Relaxed surfaces of NC2Ti4 (Cmmm)

Miller indices refer to the conventional cell with roughly a = 6.1 Å, b = 8.5 Å, c = 3.0 Å. A slab's termination, or an adsorbate's site, needn't be the most stable one. Unless it was free, the lattice is the bulk crystal's, which may come from another functional.

A (201) slab (10 C, 5 N and 20 Ti atoms), relaxed in r2SCAN:
35
Lattice="6.0471 0 0 0.0813 6.0465 0 0 0 23.4467" pbc="T T F"
C 6.075 3.028 7.299
C 3.11 6.034 7.299
N 3.051 3.01 7.44
Ti 4.497 1.54 7.536
Ti 1.598 1.577 7.534
Ti 4.491 4.431 7.465
Ti 1.6 4.476 7.536
Ti 2.999 0.02 9.603
Ti 0.063 0.062 9.617
N 1.525 1.504 9.589
C 4.552 1.508 9.559
Ti 0.06 2.998 9.603
Ti 3.008 2.968 9.582
C 1.57 4.531 9.559
N 0 0 11.723
C 3.024 0 11.723
Ti 1.489 1.469 11.66
Ti 4.597 1.47 11.723
C 0.041 3.023 11.723
Ti 1.532 4.577 11.723
Ti 4.639 4.577 11.786
Ti 6.068 3.048 13.843
Ti 3.129 6.027 13.843
Ti 6.066 5.985 13.83
C 4.559 1.515 13.887
Ti 3.121 3.079 13.865
C 1.576 4.538 13.887
N 4.604 4.542 13.858
Ti 4.528 1.571 15.911
Ti 1.632 4.506 15.911
Ti 4.53 4.47 15.913
Ti 1.637 1.615 15.982
N 3.077 3.036 16.007
C 3.018 0.013 16.148
C 0.053 3.018 16.148

A (010) slab (8 C, 4 N and 16 Ti atoms), relaxed in r2SCAN with the first 14 atoms held:
28
Lattice="3.0363 0 0 0 6.1026 0 0 0 29.6012" pbc="T T F"
C 1.518 1.526 11.633
Ti 0 3.051 11.597
C 1.518 4.577 11.633
Ti 0 0 11.67
N 0 0 13.757
Ti 1.518 1.428 13.757
Ti 1.518 4.675 13.757
Ti 0 0 15.844
C 1.518 1.526 15.881
Ti 0 3.051 15.917
C 1.518 4.577 15.881
Ti 1.518 1.623 18.004
N 0 3.051 18.004
Ti 1.518 4.479 18.004
Ti 0 0 7.405
C 1.518 1.515 7.355
C 1.518 4.588 7.355
Ti 0 3.051 7.452
Ti 1.518 1.613 9.526
N 0 3.051 9.494
Ti 1.518 4.489 9.526
Ti 0 0 20.106
C 1.518 1.53 20.137
Ti 0 3.051 20.074
C 1.518 4.573 20.137
Ti 1.518 1.396 22.15
Ti 1.518 4.707 22.15
N 0 0 22.305
